Relaxed structures from a DFT study of an O vacancy in a stack of amorphous HfO2 between TiN(001) electrodes

They can include metastable forms and reference structures, such as a clean host or a free molecule. Learned potentials proposed many of the starting structures, and made any amorphous part.

A periodic cell (Hf53N65O105Ti65, net moment 1 μB), relaxed in HSE06:
288
Lattice="10.79 0 0 0 10.79 0 -0.3902 -0.1193 27.2244" pbc="T T T"
Ti 4.028 3.213 0.035
N 9.349 8.65 0.005
N 0.275 0.31 0.084
Ti 2.333 0.72 0.088
N 4.431 1.147 0.096
Ti 6.504 1.672 0.079
N 8.576 1.977 0.105
Ti 10.646 2.272 0.132
Ti 8.101 4.078 0.099
Ti 1.595 4.884 0.095
Ti 5.601 5.673 0.082
N 7.741 6.136 0.078
Ti 9.834 6.588 0.069
N 1.092 6.935 0.059
Ti 3.13 7.337 0.088
Ti 7.334 8.104 0.097
Ti 0.618 9.06 0.124
Ti 4.869 9.936 0.098
Ti 9.021 10.746 0.131
Ti 9.41 8.569 2.047
Ti 2.796 9.43 2.046
Ti 6.86 10.318 2.044
N 10.65 2.391 2.133
Ti 1.925 2.796 2.108
N 4.012 3.226 2.1
Ti 6.111 3.601 2.086
N 8.157 4.051 2.142
Ti 10.224 4.487 2.096
N 1.525 4.866 2.119
Ti 3.57 5.331 2.068
N 5.67 5.711 2.115
N 3.177 7.359 2.133
Ti 5.262 7.819 2.148
N 7.328 8.2 2.123
N 8.996 10.697 2.149
Ti 0.283 0.331 2.198
N 2.35 0.729 2.153
Ti 4.434 1.102 2.163
N 6.506 1.565 2.154
Ti 8.603 2.007 2.173
Ti 7.752 6.11 2.169
N 9.818 6.54 2.152
Ti 1.101 6.918 2.174
N 0.699 9.026 2.169
N 4.829 9.857 2.155
N 4.429 1.142 4.246
N 8.584 1.966 4.243
Ti 10.664 2.35 4.183
N 1.948 2.796 4.235
Ti 4.024 3.249 4.179
N 6.092 3.626 4.222
Ti 8.142 4.042 4.217
N 10.243 4.463 4.219
Ti 1.587 4.86 4.176
N 3.595 5.289 4.222
Ti 5.617 5.713 4.205
N 7.757 6.126 4.233
N 1.115 6.954 4.225
Ti 3.195 7.369 4.217
N 5.271 7.783 4.195
N 9.416 8.611 4.241
Ti 0.692 9.076 4.226
N 2.778 9.446 4.237
Ti 4.843 9.823 4.236
N 6.919 10.269 4.228
N 0.29 0.315 4.27
Ti 2.349 0.711 4.285
Ti 6.521 1.513 4.289
Ti 9.844 6.575 4.295
Ti 7.336 8.231 4.258
Ti 9.017 10.667 4.307
Ti 0.275 0.325 6.346
N 2.351 0.753 6.349
N 6.521 1.555 6.333
Ti 8.554 2.006 6.334
Ti 1.944 2.786 6.335
N 4.017 3.208 6.305
Ti 6.075 3.597 6.315
N 8.173 4.037 6.327
Ti 10.287 4.496 6.317
N 1.533 4.87 6.343
N 5.689 5.702 6.29
Ti 7.805 6.085 6.315
N 9.841 6.519 6.346
Ti 1.067 6.943 6.27
N 3.198 7.361 6.3
Ti 5.317 7.796 6.257
N 7.371 8.191 6.334
N 0.697 9.035 6.335
N 4.863 9.86 6.337
Ti 4.447 1.183 6.369
N 10.655 2.384 6.372
Ti 3.602 5.224 6.4
Ti 9.45 8.556 6.399
Ti 2.769 9.482 6.432
Ti 6.926 10.28 6.394
N 9 10.683 6.382
Ti 3.218 7.335 8.231
N 6.101 3.621 8.344
Ti 5.667 5.741 8.329
Ti 2.278 0.758 8.381
Ti 6.556 1.494 8.359
N 1.927 2.824 8.415
Ti 4.026 3.333 8.382
Ti 8.17 3.956 8.37
N 10.257 4.451 8.4
Ti 9.935 6.508 8.378
N 1.141 6.966 8.38
N 5.285 7.789 8.378
Ti 7.326 8.237 8.362
Ti 0.741 8.992 8.381
Ti 4.881 9.761 8.37
Ti 9.044 10.701 8.422
N 0.304 0.325 8.528
N 4.415 1.162 8.516
N 8.563 1.947 8.507
Ti 10.631 2.453 8.511
Ti 1.524 4.869 8.465
N 3.607 5.347 8.519
N 7.78 6.101 8.454
N 2.813 9.406 8.531
N 9.479 8.603 8.562
N 6.928 10.224 8.566
O 8.164 4.031 10.406
O 5.719 5.754 10.379
O 7.605 8.132 10.449
O 10.386 2.277 10.478
O 0.743 9.236 10.503
O 2.425 0.571 10.607
O 6.522 1.29 10.565
O 4.054 3.347 10.557
O 1.656 5.186 10.562
Hf 7.676 5.969 10.592
O 9.802 6.474 10.566
Hf 2.833 9.249 10.64
O 4.787 10.048 10.627
Hf 4.428 1.42 10.65
Hf 3.754 5.342 10.691
O 8.991 10.644 10.682
Hf 9.703 8.484 11.093
Hf 0.308 0.575 11.212
Hf 8.321 2.201 11.199
O 3.419 7.383 11.172
Hf 6.773 9.881 11.233
Hf 0.553 5.584 12.161
O 5.717 8.47 12.543
O 8.342 8.991 12.608
O 4.162 1.646 12.74
O 7.282 3.045 12.725
O 7.653 6.123 12.674
O 10.54 7.42 12.712
O 1.303 1.354 12.81
O 9.613 1.546 12.771
O 4.231 5.395 12.792
O 2.651 9.276 12.829
O -0.097 9.918 12.788
O 6.984 0.254 12.945
O 10.027 4.323 12.989
O 1.897 4.001 13.059
Hf 3.993 7.469 13.252
O 1.882 6.596 13.529
Hf 2.834 0.434 13.734
Hf 3.808 3.586 13.688
Hf 7.831 4.481 13.849
Hf 7.199 7.783 13.803
Hf 8.975 10.647 13.764
Hf 0.435 2.859 13.957
Hf 0.852 8.46 14.091
O 5.499 7.161 14.689
Hf 6.158 0.726 14.792
O 2.494 2.189 14.834
O 4.464 10.316 14.775
O 7.412 9.417 15.012
O 8.11 1.207 15.136
O 5.037 2.341 15.123
O 6.295 4.687 15.09
O 2.98 7.873 15.168
O 1.798 10.12 15.172
O 9.96 9.626 15.305
O 8.968 3.922 15.411
O 8.176 6.568 15.386
O -0.016 1.591 15.528
O 3.461 4.513 15.48
O 0.598 4.637 15.462
Hf 2.062 5.978 15.608
O 0.31 7.164 15.757
Hf 9.769 5.559 16.432
Hf 6.23 6.167 16.378
Hf 3.757 9.378 16.445
Hf 9.069 2.327 16.642
Hf 3.592 2.617 16.615
Hf 0.474 10.659 16.62
O 6.343 0.032 16.767
Hf 8.099 9.667 16.922
O 3.242 0.671 17.104
O 4.819 7.743 17.147
O 9.39 0.458 17.395
O 7.432 2.477 17.71
O 10.26 3.623 17.723
O 2.152 6.387 17.692
O 2.063 9.247 17.744
O 5.004 5.186 17.833
O 7.696 5.313 17.758
O 7.32 7.964 17.893
O 10.261 9.163 17.926
O 5.007 2.488 18.024
O 2.432 3.589 18.027
O 0.996 0.984 18.249
O 10.073 6.48 18.288
O 4.588 9.885 18.44
Hf 0.854 7.752 18.591
Hf 6.058 0.842 18.706
Hf 6.404 3.886 18.709
O 7.698 10.471 18.91
Hf 3.279 5.255 19.028
Hf 5.51 8.112 19.017
Hf 2.757 0.054 19.088
Hf 0.725 2.853 19.138
Hf 8.341 6.611 19.503
Hf 9.697 10.456 19.505
O 9.789 1.65 19.825
O 6.876 2.207 20.085
O 8.884 8.553 20.11
O 4.512 0.974 20.219
O 4.721 4.16 20.249
O 4.305 6.856 20.172
O 0.82 9.892 20.156
O 7.546 4.688 20.348
O 1.587 6.894 20.305
O 2.138 4.233 20.441
O 2.014 1.556 20.464
O 10.392 3.852 20.52
O 6.032 9.366 20.561
O 3.185 9.546 20.785
Hf 8.586 2.88 20.859
O 9.7 6.314 21.122
Hf 3.487 2.786 21.528
O 7.145 7.021 21.496
Hf 0.603 5.276 21.557
Hf 5.715 5.361 21.679
Hf 7.782 9.143 21.692
Hf 4.807 10.392 21.849
O 9.201 10.637 21.769
Hf 1.582 -0.066 21.879
Hf 2.981 7.618 21.88
O 3.369 0.902 22.57
O 8.455 2.396 22.734
O 5.037 3.529 22.715
O 4.278 6.188 22.844
O 1.81 6.237 22.868
Hf 8.618 6.216 22.869
O 4.517 8.604 22.864
O 6.552 10.415 22.917
O 2.227 3.526 22.971
O 1.877 9.08 22.968
O 0.573 1.132 23.089
O 10.067 4.776 23.077
O 8.84 8.209 23.107
O 6.978 5.09 23.205
Hf 9.436 0.984 23.582
Hf 2.919 5.208 24.407
Hf 1.66 2.395 24.723
Hf 5.892 3.624 24.699
Hf 4.982 7.576 24.725
O 8.535 10.531 24.948
O 10.306 2.314 25.041
O 9.232 6.38 24.992
O 6.059 1.619 25.087
O 3.563 3.292 25.133
Hf 9.767 4.344 25.117
O 5.021 5.529 25.146
O 2.94 7.263 25.086
O 6.871 8.265 25.056
Hf 9.118 8.44 25.137
Hf 2.215 9.311 25.083
Hf 6.373 10.464 25.054
O 2.073 0.528 25.228
O 1.135 4.547 25.17
O 0.249 8.961 25.212
O 4.455 9.615 25.183
O 7.816 3.843 25.275
N 1.555 2.636 27.086
N 5.679 3.554 27.081
N 4.884 7.656 27.109
N 9.853 4.33 27.214
N 3.175 5.18 27.167
N 2.372 9.312 27.194
N 6.532 10.211 27.167

A periodic cell (Hf53N65O105Ti65), relaxed in HSE06:
288
Lattice="10.79 0 0 0 10.79 0 -0.3902 -0.1193 27.2244" pbc="T T T"
Ti 4.02 3.196 0.029
N 10.235 4.425 -0.002
N 9.341 8.624 0.021
N 0.264 0.287 0.094
Ti 2.324 0.707 0.09
N 4.421 1.125 0.111
Ti 6.493 1.652 0.085
N 8.565 1.955 0.115
Ti 10.637 2.247 0.138
Ti 8.091 4.049 0.097
Ti 1.587 4.85 0.102
Ti 5.595 5.652 0.088
N 7.73 6.115 0.099
Ti 9.822 6.559 0.081
N 1.081 6.911 0.072
Ti 3.122 7.318 0.095
Ti 7.324 8.084 0.102
Ti 0.609 9.044 0.137
Ti 4.854 9.899 0.106
Ti 9.008 10.724 0.139
N 10.643 2.37 2.135
Ti 1.92 2.777 2.122
N 4 3.205 2.107
Ti 6.097 3.572 2.1
N 8.146 4.03 2.142
Ti 10.217 4.471 2.103
N 1.516 4.845 2.127
Ti 3.557 5.315 2.083
N 5.661 5.688 2.124
N 3.169 7.338 2.14
N 7.316 8.178 2.128
Ti 9.398 8.546 2.06
Ti 2.79 9.408 2.058
Ti 6.844 10.308 2.053
Ti 0.275 0.308 2.206
N 2.34 0.707 2.157
Ti 4.425 1.081 2.171
N 6.495 1.545 2.162
Ti 8.592 1.988 2.186
Ti 7.751 6.08 2.186
N 9.809 6.519 2.162
Ti 1.088 6.896 2.179
Ti 5.255 7.798 2.16
N 0.692 9.005 2.178
N 4.819 9.836 2.164
N 8.986 10.677 2.155
N 4.42 1.124 4.25
N 8.574 1.944 4.245
Ti 10.657 2.327 4.184
N 1.94 2.778 4.244
Ti 4.014 3.238 4.196
N 6.081 3.609 4.228
Ti 8.136 4.02 4.224
N 10.235 4.443 4.224
Ti 1.574 4.837 4.184
N 3.585 5.271 4.229
Ti 5.608 5.702 4.213
N 7.747 6.109 4.237
N 1.106 6.937 4.233
Ti 3.187 7.351 4.224
N 5.261 7.764 4.202
Ti 0.684 9.063 4.231
N 2.769 9.429 4.245
Ti 4.835 9.796 4.247
N 6.91 10.25 4.236
N 0.282 0.297 4.277
Ti 2.341 0.696 4.293
Ti 6.508 1.489 4.293
Ti 9.835 6.557 4.299
Ti 7.325 8.217 4.271
N 9.407 8.592 4.251
Ti 9.008 10.648 4.309
N 6.514 1.54 6.336
Ti 8.544 1.989 6.316
Ti 1.935 2.769 6.341
N 4.006 3.192 6.311
Ti 6.065 3.581 6.314
N 8.166 4.019 6.335
Ti 10.282 4.48 6.323
N 5.68 5.687 6.295
Ti 7.804 6.069 6.309
Ti 1.056 6.928 6.276
N 3.19 7.346 6.307
Ti 5.308 7.78 6.258
N 7.365 8.173 6.339
N 0.69 9.02 6.34
N 4.855 9.845 6.345
Ti 0.262 0.31 6.353
N 2.341 0.738 6.356
Ti 4.439 1.169 6.371
N 10.647 2.368 6.376
N 1.525 4.855 6.351
Ti 3.587 5.206 6.396
N 9.835 6.501 6.35
Ti 9.447 8.537 6.406
Ti 2.757 9.468 6.437
Ti 6.923 10.269 6.406
N 8.992 10.668 6.386
Ti 3.218 7.324 8.237
N 6.091 3.606 8.339
Ti 5.668 5.729 8.328
Ti 2.272 0.75 8.386
Ti 6.549 1.487 8.362
N 1.916 2.813 8.422
Ti 4.022 3.325 8.382
Ti 8.164 3.932 8.373
N 10.248 4.435 8.411
N 7.774 6.079 8.444
Ti 9.921 6.49 8.384
N 1.134 6.953 8.381
N 5.278 7.777 8.378
Ti 7.313 8.215 8.364
Ti 0.747 8.976 8.385
Ti 4.869 9.749 8.376
Ti 9.04 10.695 8.432
N 0.298 0.317 8.533
N 4.404 1.157 8.517
N 8.557 1.933 8.456
Ti 10.61 2.441 8.532
Ti 1.512 4.852 8.479
N 3.604 5.336 8.521
N 2.81 9.393 8.537
N 9.479 8.591 8.563
N 6.921 10.208 8.594
O 8.116 3.99 10.412
O 5.718 5.746 10.354
O 7.595 8.103 10.419
O 6.5 1.329 10.525
O 10.32 2.264 10.477
O 9.784 6.461 10.545
O 0.75 9.237 10.494
O 2.419 0.571 10.611
O 4.044 3.349 10.561
O 1.667 5.185 10.551
Hf 7.683 5.937 10.602
O 4.785 10.052 10.612
Hf 4.415 1.421 10.659
Hf 3.765 5.353 10.707
Hf 2.835 9.243 10.655
O 8.989 10.632 10.663
Hf 9.714 8.467 11.052
Hf 0.302 0.593 11.204
O 3.419 7.384 11.169
Hf 6.793 9.873 11.163
Hf 8.241 2.205 11.321
Hf 0.611 5.592 12.187
O 5.733 8.477 12.51
O 8.361 8.982 12.544
O 7.607 6.102 12.635
O 10.596 7.44 12.675
O 7.062 0.362 12.805
O 1.284 1.426 12.778
O 4.192 1.638 12.751
O 9.595 1.591 12.819
O 7.236 3.076 12.833
O 4.269 5.416 12.791
O 2.647 9.283 12.822
O -0.085 9.946 12.781
O 10.063 4.357 12.961
O 1.9 4.041 13.057
Hf 4.037 7.496 13.295
O 1.954 6.648 13.559
Hf 2.781 0.461 13.732
Hf 3.804 3.619 13.681
Hf 8.972 10.645 13.696
Hf 7.22 7.775 13.76
Hf 0.41 2.908 13.98
Hf 7.801 4.559 13.957
Hf 0.913 8.477 14.06
Hf 6.091 0.803 14.632
O 5.556 7.203 14.72
O 4.445 10.364 14.666
O 2.472 2.22 14.827
O 7.347 9.51 14.787
O 5.025 2.421 15.091
O 1.719 10.167 15.119
O 6.356 4.764 15.229
O 8.317 6.506 15.208
O 3.095 7.938 15.217
O 8.071 1.069 15.25
O 9.871 9.715 15.333
O 9.086 3.9 15.356
O 3.455 4.554 15.449
O -0.036 1.616 15.535
O 0.654 4.73 15.491
Hf 2.138 6.077 15.68
O 0.385 7.261 15.743
Hf 9.82 5.633 16.392
Hf 6.338 6.337 16.511
Hf 3.987 9.483 16.498
O 6.1 0.008 16.607
Hf 3.559 2.688 16.595
Hf 8.113 9.932 16.616
Hf 0.496 10.678 16.648
Hf 9.101 2.376 16.659
O 3.362 0.71 17.074
O 5.044 7.883 17.255
O 7.577 8.083 17.278
O 9.436 0.534 17.494
O 7.385 2.483 17.625
O 7.837 5.305 17.711
O 2.244 6.461 17.742
O 2.16 9.31 17.731
O 10.265 3.611 17.758
O 5.022 5.209 17.785
O 10.337 9.213 17.943
O 4.98 2.583 18
O 2.429 3.629 18.024
O 1.123 1.072 18.169
O 10.155 6.527 18.266
O 4.64 9.986 18.521
Hf 5.954 0.944 18.614
Hf 0.921 7.825 18.613
Hf 6.418 3.936 18.662
O 7.52 10.355 18.661
Hf 6.261 8.563 18.788
Hf 2.793 0.086 19.064
Hf 0.778 2.873 19.139
Hf 3.389 5.3 19.057
Hf 8.41 6.45 19.48
Hf 9.584 10.383 19.493
O 9.815 1.568 19.875
O 6.918 2.169 20.003
O 8.53 8.522 19.991
O 0.709 9.871 20.135
O 4.492 1.063 20.232
O 4.791 4.108 20.209
O 7.562 4.675 20.321
O 2.149 4.247 20.444
O 4.162 6.624 20.449
O 1.462 6.979 20.382
O 1.974 1.545 20.464
O 10.383 3.859 20.509
O 6.045 9.424 20.639
Hf 8.602 2.843 20.83
O 3.129 9.588 20.791
O 9.646 6.336 21.177
Hf 3.465 2.773 21.498
Hf 0.582 5.297 21.55
Hf 5.643 5.41 21.659
O 7.048 7.013 21.725
Hf 7.7 9.063 21.807
Hf 4.764 10.403 21.848
O 9.133 10.542 21.76
Hf 1.533 10.689 21.839
Hf 2.982 7.575 21.879
O 3.326 0.911 22.573
O 8.442 2.343 22.703
O 4.932 3.573 22.725
O 1.839 6.176 22.875
Hf 8.569 6.167 22.925
O 4.454 8.644 22.882
O 2.188 3.488 22.981
O 4.313 6.239 23.004
O 1.813 9.086 22.983
O 6.511 10.385 22.973
O 0.538 1.091 23.087
O 10.056 4.752 23.088
O 8.904 8.159 23.141
O 6.948 4.968 23.197
Hf 9.409 0.937 23.566
Hf 2.928 5.166 24.414
Hf 5.9 3.63 24.65
Hf 1.643 2.361 24.674
Hf 4.958 7.55 24.688
O 10.294 2.277 25.041
O 9.21 6.342 25.035
O 8.52 10.498 24.963
O 6.057 1.613 25.095
Hf 9.776 4.307 25.118
O 2.929 7.239 25.124
O 6.855 8.235 25.064
Hf 2.202 9.292 25.054
Hf 6.349 10.451 25.071
O 2.06 0.506 25.244
O 3.548 3.259 25.15
O 1.131 4.507 25.185
O 5.039 5.497 25.201
Hf 9.113 8.41 25.151
O 0.241 8.932 25.245
O 4.441 9.584 25.21
O 7.816 3.822 25.294
N 1.544 2.613 27.113
N 5.671 3.53 27.107
N 3.165 5.156 27.185
N 4.873 7.635 27.151
N 2.358 9.292 27.194
N 6.521 10.184 27.186

A periodic cell (Hf53N65O105Ti65), relaxed in HSE06:
288
Lattice="10.79 0 0 0 10.79 0 -0.3902 -0.1193 27.2244" pbc="T T T"
Ti 4.081 3.225 0.011
N 10.287 4.443 0.006
N 5.31 7.775 0.015
N 9.394 8.643 0.01
N 0.323 0.296 0.077
Ti 2.382 0.704 0.065
N 4.476 1.138 0.096
Ti 6.548 1.664 0.074
N 8.611 1.975 0.098
Ti 10.686 2.254 0.127
Ti 8.126 4.07 0.085
Ti 1.65 4.891 0.088
Ti 5.651 5.701 0.066
N 7.778 6.139 0.092
Ti 9.87 6.582 0.073
N 1.138 6.925 0.059
Ti 3.222 7.333 0.075
Ti 7.345 8.099 0.088
Ti 0.686 9.06 0.127
Ti 4.909 9.877 0.095
Ti 9.062 10.739 0.133
Ti 2.832 9.427 2.037
N 2.389 0.723 2.14
N 10.692 2.386 2.126
Ti 1.975 2.789 2.104
N 4.048 3.222 2.091
Ti 6.138 3.583 2.08
N 8.196 4.048 2.132
Ti 10.272 4.495 2.092
N 1.566 4.859 2.115
Ti 3.603 5.326 2.065
N 5.711 5.704 2.106
N 3.222 7.354 2.128
N 7.367 8.196 2.123
Ti 9.456 8.562 2.056
Ti 6.896 10.329 2.05
Ti 0.323 0.321 2.192
Ti 4.478 1.1 2.152
N 6.544 1.562 2.155
Ti 8.637 2.006 2.17
Ti 7.807 6.099 2.18
N 9.858 6.535 2.156
Ti 1.134 6.91 2.167
Ti 5.311 7.811 2.171
N 0.744 9.02 2.167
N 4.866 9.848 2.155
N 9.038 10.695 2.15
N 4.463 1.138 4.237
N 8.614 1.96 4.241
Ti 10.698 2.341 4.174
N 1.986 2.793 4.23
Ti 4.06 3.253 4.184
N 6.124 3.624 4.218
Ti 8.177 4.033 4.217
N 10.279 4.459 4.218
Ti 1.617 4.852 4.171
N 3.628 5.284 4.219
Ti 5.653 5.72 4.214
N 7.79 6.125 4.231
N 1.151 6.952 4.223
Ti 3.235 7.364 4.225
N 5.305 7.779 4.205
N 9.45 8.608 4.245
Ti 0.733 9.079 4.213
N 2.813 9.443 4.236
Ti 4.87 9.806 4.246
N 6.953 10.265 4.23
N 0.327 0.311 4.266
Ti 2.381 0.712 4.284
Ti 6.555 1.504 4.291
Ti 9.876 6.569 4.296
Ti 7.363 8.232 4.265
Ti 9.057 10.67 4.3
Ti 0.296 0.321 6.346
N 2.378 0.751 6.348
N 6.551 1.554 6.332
Ti 8.579 2.005 6.322
Ti 1.974 2.782 6.332
N 4.044 3.204 6.303
Ti 6.102 3.591 6.313
N 8.204 4.034 6.329
Ti 10.32 4.496 6.316
N 1.562 4.867 6.344
N 5.718 5.699 6.291
Ti 7.841 6.083 6.309
N 9.871 6.515 6.347
Ti 1.092 6.941 6.27
N 3.226 7.358 6.302
Ti 5.34 7.792 6.253
N 7.401 8.189 6.341
N 0.726 9.034 6.333
N 4.89 9.859 6.342
Ti 4.478 1.185 6.367
N 10.684 2.381 6.37
Ti 3.626 5.217 6.395
Ti 9.487 8.552 6.395
Ti 2.788 9.48 6.435
Ti 6.963 10.286 6.394
N 9.028 10.683 6.379
Ti 3.248 7.337 8.233
N 6.125 3.62 8.339
Ti 5.696 5.744 8.326
Ti 2.298 0.757 8.381
Ti 6.578 1.49 8.358
N 1.951 2.824 8.411
Ti 4.055 3.331 8.377
Ti 8.2 3.955 8.369
N 10.284 4.449 8.402
Ti 9.955 6.508 8.38
N 1.164 6.965 8.378
N 5.31 7.789 8.38
Ti 7.344 8.239 8.365
Ti 0.771 8.99 8.385
Ti 4.896 9.757 8.372
Ti 9.072 10.698 8.425
N 0.325 0.323 8.524
N 4.436 1.165 8.518
N 8.585 1.946 8.487
Ti 10.652 2.451 8.518
Ti 1.542 4.861 8.473
N 3.631 5.345 8.516
N 7.806 6.098 8.45
N 9.5 8.604 8.548
N 2.834 9.405 8.534
N 6.948 10.223 8.565
O 8.181 4.031 10.393
O 5.739 5.754 10.369
O 7.623 8.13 10.443
O 10.387 2.274 10.473
O 4.075 3.35 10.546
O 0.752 9.24 10.504
O 2.434 0.577 10.601
O 6.533 1.294 10.559
O 1.677 5.183 10.554
Hf 7.698 5.967 10.598
O 9.817 6.479 10.559
Hf 2.841 9.256 10.649
O 4.798 10.052 10.617
Hf 4.436 1.422 10.664
Hf 3.774 5.347 10.695
O 9.004 10.637 10.67
Hf 9.716 8.487 11.109
Hf 0.305 0.576 11.216
Hf 8.314 2.212 11.222
O 3.425 7.387 11.161
Hf 6.782 9.88 11.23
Hf 0.569 5.581 12.163
O 5.715 8.473 12.527
O 8.339 8.999 12.607
O 4.146 1.649 12.743
O 7.263 3.067 12.719
O 7.646 6.128 12.662
O 10.545 7.419 12.714
O 1.287 1.368 12.8
O 9.595 1.549 12.773
O 4.228 5.399 12.786
O 2.642 9.284 12.824
O -0.11 9.921 12.793
O 6.976 0.26 12.933
O 10.03 4.329 12.965
O 1.885 4.006 13.051
Hf 3.979 7.483 13.26
O 1.891 6.605 13.533
Hf 3.788 3.598 13.691
Hf 2.801 0.439 13.75
Hf 7.189 7.788 13.792
Hf 8.96 10.652 13.784
Hf 7.789 4.501 13.871
Hf 0.405 2.867 13.96
Hf 0.846 8.468 14.105
O 5.484 7.175 14.678
Hf 6.115 0.726 14.774
O 2.451 2.203 14.832
O 4.432 10.304 14.751
O 7.386 9.416 15.002
O 8.061 1.202 15.137
O 4.998 2.346 15.121
O 6.266 4.708 15.098
O 2.957 7.898 15.176
O 1.738 10.15 15.166
O 8.174 6.545 15.348
O 9.917 9.617 15.325
O 8.971 3.901 15.376
O -0.078 1.575 15.505
O 3.437 4.526 15.478
O 0.596 4.65 15.451
Hf 2.057 6.005 15.627
O 0.301 7.178 15.751
Hf 9.764 5.541 16.405
Hf 6.22 6.221 16.39
Hf 3.771 9.4 16.471
Hf 9.02 2.316 16.639
Hf 3.543 2.621 16.605
Hf 0.414 10.662 16.646
O 6.262 0.009 16.735
Hf 8.051 9.649 16.929
O 3.283 0.672 17.079
O 4.814 7.761 17.14
O 9.344 0.466 17.424
O 7.357 2.463 17.672
O 10.204 3.631 17.707
O 7.667 5.286 17.735
O 2.107 6.403 17.711
O 2.003 9.296 17.725
O 4.993 5.222 17.816
O 7.287 7.9 17.818
O 4.938 2.526 18.036
O 2.378 3.604 18.006
O 10.159 9.16 17.973
O 1.025 1.085 18.164
O 10.05 6.476 18.244
O 4.545 9.891 18.468
Hf 0.788 7.783 18.558
Hf 5.988 0.846 18.666
Hf 6.362 3.888 18.695
O 7.595 10.435 18.875
Hf 3.271 5.231 18.983
Hf 2.716 0.101 19.063
Hf 0.682 2.885 19.135
Hf 5.457 8.047 19.079
Hf 8.284 6.543 19.426
Hf 9.545 10.419 19.61
O 9.747 1.636 19.879
O 3.98 6.971 20.044
O 6.847 2.216 20.061
O 0.725 10.008 20.125
O 4.482 0.998 20.205
O 4.67 4.212 20.241
O 8.727 8.494 20.164
O 7.487 4.705 20.311
O 1.978 1.619 20.435
O 2.043 4.338 20.426
O 1.242 7.06 20.39
O 10.303 3.908 20.49
O 5.955 9.318 20.607
O 3.083 9.625 20.765
Hf 8.531 2.901 20.88
O 9.37 6.278 21.221
Hf 3.429 2.834 21.516
Hf 0.439 5.378 21.522
Hf 5.736 5.368 21.695
Hf 1.536 -0.039 21.848
Hf 2.817 7.628 21.816
Hf 7.656 8.999 21.799
Hf 4.743 10.424 21.818
O 9.074 10.572 21.799
O 3.318 0.94 22.554
O 6.648 7.18 22.58
O 8.446 2.35 22.743
O 4.96 3.531 22.713
O 4.163 6.173 22.735
O 1.719 6.225 22.85
O 4.309 8.657 22.794
O 1.753 9.103 22.945
O 2.219 3.518 22.987
O 7.074 4.753 23.041
O 6.464 10.339 22.958
O 0.546 1.153 23.079
O 10.063 4.79 23.122
Hf 8.531 6.175 23.082
O 8.951 8.18 23.131
Hf 9.428 0.945 23.561
Hf 2.95 5.217 24.342
Hf 5.141 7.545 24.34
Hf 5.928 3.596 24.633
Hf 1.703 2.378 24.71
O 5.12 5.548 25.029
O 3.082 7.25 25.021
Hf 2.311 9.27 25.027
O 8.564 10.509 24.966
O 6.11 1.608 25.082
O 10.341 2.292 25.066
O 3.605 3.301 25.129
Hf 9.838 4.3 25.14
O 9.252 6.368 25.071
O 6.921 8.254 25.134
Hf 9.198 8.453 25.137
Hf 6.395 10.437 25.08
O 2.129 0.503 25.207
O 1.182 4.544 25.177
O 0.329 8.932 25.239
O 4.536 9.529 25.154
O 7.85 3.889 25.278
N 1.607 2.624 27.083
N 5.718 3.556 27.073
N 3.233 5.177 27.163
N 2.426 9.297 27.162
N 6.572 10.198 27.194
